Relaxed surfaces of AgTi4In (P4/mmm)

Miller indices refer to the conventional cell with roughly a = 2.9 Å, c = 13.0 Å. A slab's termination, or an adsorbate's site, needn't be the most stable one. Unless it was free, the lattice is the bulk crystal's, which may come from another functional.

A (001) slab (1 Ag, 1 In and 4 Ti atoms), relaxed in r2SCAN with the first 2 atoms held:
6
Lattice="2.9379 0 0 0 2.9379 0 0 0 25.0766" pbc="T T F"
Ti 0 0 11.285
In 1.469 1.469 13.558
Ag 0 0 7.387
Ti 1.469 1.469 9.389
Ti 0 0 15.83
Ti 1.469 1.469 17.662

A (001) slab (1 Ag, 1 In and 4 Ti atoms), relaxed in r2SCAN with the first 2 atoms held:
6
Lattice="2.9379 0 0 0 2.9379 0 0 0 24.8437" pbc="T T F"
Ag 0 0 11.285
Ti 1.469 1.469 13.325
Ti 0 0 7.447
Ti 1.469 1.469 9.247
Ti 0 0 15.207
In 1.469 1.469 17.568
